Relaxed structures: amorphous Ge33Te49S18

A learned potential made each cell by melting and quenching, and DFT then relaxed it at 0 K.

A cell of the glass, with its volume free (33 Ge, 18 S and 49 Te atoms), relaxed in r2SCAN+rVV10:
100
Lattice="14.8097 0 0 0 14.8097 0 0 0 14.8097" pbc="T T T"
Te 5.974 0.847 0.31
Te 12.569 3.552 0.466
Te 7.646 11.875 0.626
Te 3.093 4.368 0.711
Te 7.939 8.04 0.71
Te 14.52 5.578 0.821
Ge 8.545 5.527 1.007
Ge 0.138 10.975 1.025
Ge 3.556 14.762 0.981
Ge 5.162 5.775 1.444
Te 11.527 8.102 1.559
Te 3.736 11.024 1.567
Te 14.553 2.073 1.837
Ge 1.798 9.075 1.895
S 6.879 4.441 2.083
S 10.163 5.548 2.545
Te 10.797 14.486 2.528
S 3.153 1.638 2.637
Te 4.106 7.316 3.271
Ge 8.411 0.596 3.375
Te 13.82 11.426 3.429
Ge 12.002 9.615 3.698
Te 13.149 5.772 3.818
Ge 5.593 9.528 3.764
S 10.018 10.703 3.866
Ge 3.31 12.035 3.93
S 13.664 1.797 4.076
S 1.522 13.405 4.115
Ge 3.062 0.214 4.32
Te 1.988 4.63 4.305
S 4.853 13.663 4.341
Ge 8.8 5.596 4.428
Ge 10.629 12.807 4.472
Te 9.165 2.845 4.927
Ge 14.365 3.746 4.916
S 5.509 3.069 5.093
S 7.203 8.407 5.341
Te 3.373 9.95 5.395
Te 8.512 13.855 5.761
Te 11.235 6.046 5.9
Ge 12.582 8.363 5.895
Ge 3.536 3.21 6.047
S 2.477 1.232 6.233
Te 12.492 13.224 6.27
Te 5.838 6.755 6.592
Ge 1.236 5.705 6.707
Te 11.445 2.391 6.845
Ge 7.021 2.489 6.814
Ge 8.419 9.99 6.822
Te 0.235 8.094 7.028
S 14.476 4.116 7.129
Ge 10.61 14.758 7.202
S 11.929 9.799 7.548
Te 7.46 4.856 8.047
S 8.889 8.008 7.99
Te 6.119 10.917 8.03
Te 3.353 4.892 8.111
Te 13.609 0.937 8.447
Te 5.226 0.813 8.541
Ge 5.362 8.557 8.587
Ge 10.846 8.39 8.919
S 11.776 6.357 9.05
Te 2.865 8.2 9.219
Ge 10.008 0.237 9.616
Te 8.915 2.621 9.922
Ge 3.229 10.892 10.017
Te 1.331 2.322 10.144
S 8.651 13.356 10.185
Ge 12.306 0.276 10.592
Ge 6.654 1.495 10.599
Te 3.947 14.013 10.749
Te 6.631 7.718 10.765
Te 12.719 12.558 10.914
S 12.143 3.779 11.18
Ge 12.102 5.992 11.24
Te 10.727 9.545 11.214
Te 14.459 7.083 11.469
Ge 1.605 0.112 11.595
Te 7.809 10.064 11.605
Te 1.167 10.642 11.839
Te 5.666 3.49 11.888
Ge 7.614 14.42 11.927
Ge 3.124 3.075 12.008
Te 4.823 10.045 12.156
Ge 0.108 12.963 12.211
Ge 14.004 3.234 12.436
S 13.214 1.022 12.493
Te 10.144 6.896 12.694
Te 2.774 5.475 13.027
Te 3.831 12.472 13.351
Te 9.639 0.217 13.497
Te 9.391 4.255 13.73
Ge 6.263 13.438 13.827
Te 2.022 1.457 13.87
Te 9.907 12.308 13.881
Ge 14.621 7.636 14.014
Te 5.729 7.091 14.13
S 1.928 8.232 14.489
Te 12.922 9.676 14.511
Te 14.497 13.384 14.766

A cell of the glass, with its volume free (33 Ge, 18 S and 49 Te atoms), relaxed in r2SCAN+rVV10:
100
Lattice="14.7074 0 0 0 14.7074 0 0 0 14.7074" pbc="T T T"
S 8.524 9.399 0.211
S 2.313 13.936 0.351
Te 4.511 2.35 0.657
Ge 4.598 6.774 0.737
Ge 9.881 0.754 0.762
Ge 10.635 9.192 0.975
Te 5.555 11.849 1.24
S 11.375 11.242 1.5
Ge 3.787 10.059 1.736
S 1.644 10.612 1.666
Ge 10.72 4.381 1.788
S 8.797 13.906 1.87
Te 2.41 5.98 2.057
S 6.429 6.749 2.053
Ge 1.721 12.839 2.137
S 11.28 1.906 2.171
Ge 3.057 3.419 2.5
Te 14.082 13.633 2.644
S 12.749 4.871 2.97
Te 9.91 7.564 2.971
Te 0.821 2.225 3.196
Te 14.221 8.503 3.247
S 5.73 0.341 3.332
Ge 5.152 12.929 3.516
Te 8.64 4.091 3.702
Ge 6.072 8.242 3.704
S 3.98 8.997 3.719
Ge 12.335 6.853 3.875
Te 7.869 10.283 3.877
Ge 9.839 1.861 4.028
S 2.968 12.862 4.088
Ge 8.877 14.2 4.245
S 11.132 13.351 4.445
Te 4.749 3.573 4.526
Ge 3.814 0.852 4.597
Ge 13.753 10.804 4.574
Te 0.542 4.266 5.012
Te 6.241 11.728 5.614
Ge 9.129 8.612 5.678
Te 11.946 2.097 5.771
Te 6.492 6.775 5.822
Te 11.39 10.447 5.957
Ge 2.758 3.781 6.275
Ge 12.053 14.162 6.309
Te 12.383 6.213 6.393
Te 14.667 14.364 6.609
Te 0.729 10.148 6.828
Te 5.027 0.39 7.029
Te 6.817 2.885 7.093
Te 9.125 4.689 7.409
Ge 11.983 8.497 7.575
Te 8.7 0.431 7.771
Te 3.277 5.754 7.837
Te 2.713 1.703 7.919
Ge 10.389 2.457 7.895
Te 8.181 9.984 8.049
Ge 6.312 8.119 8.127
Ge 0.667 12.42 8.202
Te 10.852 13.496 8.511
Te 4.21 9.559 8.621
Te 14.315 3.396 8.695
S 2.855 12.817 8.693
Te 14.131 8.828 9.033
Ge 4.948 3.885 9.065
Te 10.096 8.287 9.414
Te 11.981 2.495 9.935
Te 6.436 6.11 9.905
Ge 9.076 5.227 10.116
Te 6.898 12.792 10.332
Te 14.186 12.074 10.484
Te 12.406 6.577 10.623
Ge 5.276 10.719 10.734
Te 1.887 6.286 10.778
Te 8.329 2.692 10.889
Ge 2.849 13.557 10.869
Ge 14.446 4.682 11.063
Te 4.715 0.678 11.216
Te 0.483 14.587 11.154
Te 3.024 2.95 11.38
Te 6.913 9.002 11.833
Te 10.97 10.664 12.106
Te 3.35 11.442 12.335
Ge 8.543 10.651 13.031
Te 7.426 13.06 12.989
Ge 9.342 3.45 13.149
Ge 11.443 6.148 13.075
Te 0.904 7.267 13.218
S 5.131 5.737 13.548
Te 8.859 6.035 13.494
Te 11.319 14.528 13.538
Te 11.964 3.566 13.578
Ge 3.587 4.055 13.665
S 14.14 11.954 13.875
Ge 11.963 12.013 14.141
Ge 1.456 5.025 14.379
S 0.114 3.398 14.545
Te 12.643 7.848 14.634
S 4.143 8.785 14.645
Ge 14.637 14.251 14.608
S 8.31 2.151 14.687

A cell of the glass, with its volume free (33 Ge, 18 S and 49 Te atoms), relaxed in r2SCAN+rVV10:
100
Lattice="14.7085 0 0 0 14.7085 0 0 0 14.7085" pbc="T T T"
Te 9.205 1.659 0.157
Te 4.7 0.85 0.482
Ge 11.399 7.361 0.815
S 2.533 9.871 0.801
Te 10.011 12.307 0.831
Ge 0.123 13.12 1.105
Te 4.339 3.527 1.191
Ge 7.534 12.753 1.313
Ge 7.133 0.54 1.37
Te 13.648 10.683 1.405
Ge 4.535 10.567 1.492
Ge 7.896 7.758 1.638
Te 13.864 0.79 1.72
Te 8.007 5.108 1.68
Te 13.791 7.347 1.746
Te 3.833 6.686 2.152
Ge 5.728 8.598 2.541
Ge 1.234 10.528 2.562
S 11.522 4.432 2.769
S 1.58 12.735 2.886
Te 10.08 8.105 3.046
Te 4.481 12.298 3.431
Te 10.516 0.843 3.504
Te 7.168 11.499 3.558
Ge 11.992 13.281 3.645
Ge 5.021 2.924 3.653
Te 7.23 1.547 3.786
Ge 9.687 5.35 3.858
Ge 1.333 7.266 4.013
S 0.104 3.659 4.169
S 1.675 9.54 4.472
Te 3.029 1.381 4.559
Ge 12.841 4.594 4.557
Ge 4.431 6.431 4.639
S 5.8 8.232 4.793
S 5.635 4.59 5.086
Te 13.315 7.165 5.119
Te 14.077 14.32 5.154
Te 10.454 11.955 5.46
S 2.627 6.621 5.897
Ge 0.644 2.4 6.039
Te 10.1 1.522 6.135
Te 5.388 13.229 6.495
Ge 11.737 3.976 6.728
Ge 12.482 0.672 6.867
Ge 4.017 0.762 6.903
S 13.628 10.859 7.297
S 13.391 2.636 7.643
Te 3.368 11.006 7.635
Ge 11.762 12.09 7.645
Te 2.058 4.077 7.803
Te 12.908 6.214 7.798
Te 6.833 9.063 7.842
Te 5.681 2.448 7.882
Te 7.74 13.48 7.953
S 2.239 0.226 8.193
Te 8.786 4.981 8.193
Te 11.043 8.67 8.33
S 12.22 14.067 8.631
Te 1.735 8.906 8.687
Ge 8.737 7.517 8.789
Ge 14.385 10.395 9.344
Ge 6.441 0.491 9.429
Te 10.176 11.211 9.449
Ge 1.959 2.057 9.507
Te 4.899 6.36 9.535
Ge 4.46 11.517 9.953
Te 10.266 1.802 10.222
Te 0.756 5.354 10.346
Te 6.667 10.225 10.347
S 0.192 12.348 10.295
Ge 9.642 4.287 10.618
S 0.156 1.599 10.757
Te 12.967 8.79 10.845
Te 4.602 13.981 10.823
S 8.598 7.547 11.023
Ge 3.248 5.049 11.107
Ge 7.911 1.278 11.246
Ge 2.698 8.657 11.337
Te 3.781 2.48 11.383
Ge 6.642 6.471 11.493
Te 11.676 5.471 11.697
S 3.258 10.892 11.709
Te 8.05 13.528 12.186
Ge 12.195 14.281 12.245
Te 7.544 4.027 12.34
Ge 0.028 11.805 12.462
Te 0.294 9.165 12.794
Ge 1.012 1.973 12.918
Te 0.329 4.861 13.175
S 12.679 12.232 13.238
Te 2.964 5.928 13.566
Te 5.644 7.595 13.583
Te 1.642 13.412 13.687
Ge 10.097 14.176 13.685
Te 13.092 1.638 13.906
Te 8.529 8.736 14
S 11.006 9.088 14.192
Te 10.131 5.296 14.265
Te 5.821 11.785 14.265

A cell of the glass, with its volume free (33 Ge, 18 S and 49 Te atoms), relaxed in r2SCAN+rVV10:
100
Lattice="14.7361 0 0 0 14.7361 0 0 0 14.7361" pbc="T T T"
Te 13.188 8.426 0.03
S 9.623 11.781 0.246
Te 8.752 3.175 0.446
Te 12.842 4.286 0.422
Ge 0.858 13.611 0.36
Te 5.926 13.492 0.523
Ge 2.728 2.3 0.766
Te 2.234 8.305 1.15
Ge 8.798 5.474 1.624
Ge 8.114 12.579 1.722
Te 5.232 2.157 1.846
Te 4.655 11.433 1.962
Te 2.024 5.683 2.09
Te 6.337 6.317 2.068
Te 12.949 13.973 2.087
S 2.069 13.607 2.375
Te 0.787 2.567 2.553
Te 7.181 10.622 3.132
Ge 0.428 0.054 3.27
Te 8.839 14.728 3.291
Ge 5.692 4.194 3.461
Te 10.548 6.062 3.575
Te 10.475 10.856 3.666
Ge 11.521 0.19 4.097
Te 13.328 10.686 4.112
Te 1.762 10.864 4.117
Te 0.605 6.851 4.315
Te 11.493 2.779 4.398
S 7.56 3.657 4.603
Te 4.629 8.114 4.61
Te 4.448 14.465 4.678
S 4.052 4.375 4.965
Te 8.817 7.552 5.034
Ge 2.193 8.618 5.39
Ge 2.394 13.085 5.53
S 0.603 14.444 5.471
Ge 10.186 12.257 5.801
Ge 8.264 13.842 5.779
Ge 13.506 3.953 5.921
Te 13.044 8.47 5.936
Ge 7.521 5.453 5.974
S 11.808 13.791 6.005
Ge 5.07 6.049 6.138
Te 5.545 10.924 6.33
Ge 5.925 13.504 6.582
Te 8.929 1.282 7.008
Te 13.726 1.869 7.644
Te 1.514 5.034 7.608
S 13.935 11.946 7.566
Te 12.301 5.819 7.712
Ge 12.406 10.3 7.712
S 10.258 11.016 7.651
S 8.693 4.803 7.795
S 2.511 12.888 7.783
Te 1.974 8.904 7.952
Ge 3.609 10.933 8.052
Te 7.051 8.025 8.265
Ge 3.921 5.777 8.354
Te 5.389 -0.001 8.846
Te 5.385 3.669 8.858
Ge 0.787 2.957 9.119
Ge 7.929 0.448 9.262
Ge 7.209 5.569 9.325
Te 11.028 2.414 9.391
Ge 14.3 6.36 9.375
Ge 13.732 11.996 9.773
S 12.62 10.044 9.979
Te 8.851 12.934 10.138
Ge 5.459 8.583 10.209
S 12.661 13.908 10.163
S 3.923 6.901 10.343
Te 2.4 1.51 10.43
Te 4.561 10.974 10.461
S 14.467 4.266 10.734
Te 8.437 2.494 10.828
S 0.965 11.997 10.844
Ge 12.242 3.8 11.172
Te 11.654 6.347 11.312
Ge 3.876 3.62 11.373
Te 9.335 9.677 11.606
Te 7.759 5.752 11.909
Ge 7.136 8.276 11.989
Te 7.073 13.247 12.346
Te 14.552 8.632 12.423
Ge 12.704 14.224 12.386
Te 5.686 1.945 12.474
Ge 0.202 11.284 12.81
S 14.139 1.176 12.859
Te 2.542 7.949 13.246
Ge 12.352 2.513 13.298
Te 10.59 0.593 13.429
Ge 8.121 11.111 13.41
S 12.958 12.191 13.37
Te 2.889 0.24 13.937
Ge 11.741 6.352 13.952
Te 2.689 4.448 14.078
Te 6.246 9.393 14.171
S 1.714 11.534 14.369
Ge 6.103 3.842 14.451
Te 9.435 7.362 14.678

A cell of the glass, with its volume free (33 Ge, 18 S and 49 Te atoms), relaxed in r2SCAN+rVV10:
100
Lattice="14.7226 0 0 0 14.7226 0 0 0 14.7226" pbc="T T T"
Ge 13.352 7.362 0.079
S 4.361 14.235 0.237
Ge 0.387 10.171 0.284
Te 6.71 5.449 0.41
S 7.545 9.266 0.414
Te 7.199 1.103 0.918
Te 13.227 1.327 1.064
Te 10.015 1.709 1.126
Ge 9.598 9.243 1.215
Te 0.049 5.321 1.331
Te 3.612 7.77 1.491
Ge 3.558 12.615 1.521
Te 10.379 6.865 1.945
Te 4.13 3.303 2.003
Te 10.156 13.218 2.005
Te 13.716 9.131 2.244
Ge 6.862 3.504 2.337
S 5.165 11.636 2.787
Te 1.455 13.186 2.927
Ge 4.239 5.83 3.137
Te 9.877 10.731 3.33
Ge 13.908 1.543 3.632
Te 2.881 9.236 3.733
S 1.303 2.29 3.792
S 6.342 6.065 3.885
Te 0.816 7.47 4.184
S 12.719 3.282 4.397
S 6.644 14.323 4.529
Ge 5.011 12.789 4.691
Te 13.482 14.094 5.004
Ge 2.705 13.669 5.168
Te 8.98 3.53 5.281
Te 2.837 5.684 5.327
Ge 2.295 1.403 5.613
Te 4.487 2.875 5.704
Ge 5.909 7.462 5.711
Te 8.715 7.92 5.705
Te 10.833 14.646 5.676
Te 12.326 6.279 5.848
Ge 11.289 2.467 5.891
S 5.648 11.213 6.185
Ge 6.023 0.818 6.306
Ge 9.851 5.767 6.466
Te 12.87 9.953 6.54
Te 1.69 11.985 6.881
S 0.946 1.453 7.428
S 6.19 5.685 7.422
Te 8.24 1.207 7.635
S 4.611 14.432 7.663
S 0.78 5.1 7.927
Te 10.855 11.162 8.03
Ge 5.673 12.491 8.018
Ge 13.246 5.243 8.058
Te 12.109 2.885 8.372
Te 14.392 8.803 8.51
Te 8.085 13.258 8.789
Ge 1.358 3.156 8.894
Te 3.312 8.057 8.933
Te 7.559 9.275 8.887
Te 9.648 5.151 9.028
Ge 7.553 6.652 9.05
Ge 4.615 5.818 9.139
Ge 0.964 13.165 9.112
Te 13.214 13.9 9.1
Te 3.836 3.392 9.635
Te 12.695 7.106 9.832
S 4.601 11.622 9.776
Ge 5.26 9.452 10.067
S 2.363 14.563 10.135
S 0.011 2.552 10.62
S 6.208 6.006 10.721
Te 11.116 10.455 10.652
Te 0.939 11.258 10.943
Ge 12.9 12.422 11.321
Ge 8.301 14.474 11.447
Te 5.565 0.402 11.539
Te 1.408 5.785 11.966
Ge 2.388 13.221 12.01
Te 8.368 2.969 12.07
Te 9.443 7.056 12.358
Ge 0.96 3.322 12.553
Te 12.124 3.796 12.595
Te 5.293 9.164 12.607
Te 11.416 14.33 12.638
Ge 8.005 9.46 12.836
Ge 4.726 12.901 13.016
S 2.726 2.077 13.127
Te 3.872 5.933 13.247
Te 7.805 12.523 13.254
Ge 6.312 2.128 13.392
S 0.23 8.62 13.457
Te 0.877 14.301 13.919
Ge 4.27 3.486 14.032
Ge 9.999 3.6 14.012
Te 11.212 10.127 14.008
Ge 10.207 12.575 14.179
Te 13.749 12.318 14.287
Ge 13.998 3.488 14.415
Ge 9.192 5.83 14.573
Te 2.92 10.675 14.625

A cell of the glass, with its volume free (33 Ge, 18 S and 49 Te atoms), relaxed in r2SCAN+rVV10:
100
Lattice="14.8059 0 0 0 14.8059 0 0 0 14.8059" pbc="T T T"
Ge 8.063 0.369 0.004
Ge 0.235 7.725 0.13
Te 2.743 8.674 0.34
Ge 11.971 0.016 0.435
Te 9.795 9.844 0.492
Te 11.256 5.771 0.724
Te 5.973 11.48 0.66
S 0.289 5.624 1.044
Te 9.811 13.584 1.151
S 2.639 12.545 1.339
Te 13.314 9.223 1.428
Te 13.76 13.23 1.425
Ge 5.693 3.151 1.54
Te 12.177 2.308 1.648
Te 6.127 0.596 1.826
S 7.442 4.38 2.301
Ge 1.548 10.711 2.283
Te 4.469 6.515 2.816
Te 13.925 1.227 3.449
Ge 4.263 3.926 3.373
Te 10.573 5.6 3.396
Te 1.807 3.301 3.587
S 0.555 7.389 3.713
Te 8.128 8.614 3.747
Te 3.656 9.997 4.001
Te 8.777 1.23 4.063
S 0.592 12.304 4.25
Ge 7.463 3.427 4.384
Ge 2.66 7.554 4.432
S 6.615 12.04 4.741
Te 11.63 7.751 4.776
Ge 6.642 6.704 4.916
Ge 13.661 10.79 4.927
Te 11.474 12.611 4.971
S 5.357 3.187 5.167
Te 3.601 14.181 5.206
Ge 12.221 0.488 5.272
Ge 13.995 6.919 5.507
Ge 2.441 11.894 5.472
Ge 7.209 10.056 5.642
Ge 1.445 4.378 5.96
S 14.02 4.718 5.959
Te 10.435 2.234 6.098
Te 8.646 4.892 6.122
Ge 5.671 13.207 6.431
Te 2.942 6.407 6.72
Te 5.591 8.355 6.753
S 14.724 8.067 7.245
S 14.11 11.267 7.23
Te 13.862 0.319 7.322
Te 7.167 0.249 7.372
Te 2.358 2.417 7.426
Ge 12.544 12.904 7.386
Te 8.845 10.799 7.517
Ge 12.815 9.278 7.917
Te 2.248 11.427 8.011
Te 9.458 8.284 8.364
Te 5.015 11.563 8.373
Te 3.408 4.054 9.407
Te 11.094 12.325 9.46
Te 3.449 0.013 9.713
Te 11.217 3.635 9.688
Ge 6.176 0.185 9.849
S 14.298 5.677 9.924
Te 10.627 0.995 10.098
S 13.742 9.35 10.052
Te 6.733 2.749 10.341
Te 6.219 6.481 10.386
S 14.683 12.918 10.381
Te 2.33 8.459 10.574
Te 0.277 1.671 10.711
Ge 8.238 8.12 10.681
Ge 13.097 11.333 10.866
Ge 13.48 3.863 10.959
Ge 2.963 2.168 11.181
Ge 0.671 6.714 11.537
Te 7.616 10.493 11.547
Ge 8.559 1.514 11.731
Te 10.287 7.061 11.915
Te 4.467 7.646 12.156
Te 3.494 12.657 12.187
Ge 0.918 12.954 12.356
Te 7.138 14.193 12.52
S 1.859 5.137 12.625
Te 11.382 11.017 12.865
S 12.47 0.268 13.04
Ge 14.712 0.384 13.048
S 14.023 7.687 12.956
S 13.063 4.1 13.142
S 0.397 11.008 13.32
Ge 3.84 1.57 13.563
Te 4.921 3.969 14.05
Ge 0.305 4.357 14.014
Te 9.226 2.588 14.054
Ge 7.436 9.848 14.096
Ge 9.577 7.353 14.382
Ge 3.514 11.297 14.504
Te 6.961 7.311 14.58
Ge 13.322 11.25 14.553
Te 1.215 1.96 14.786
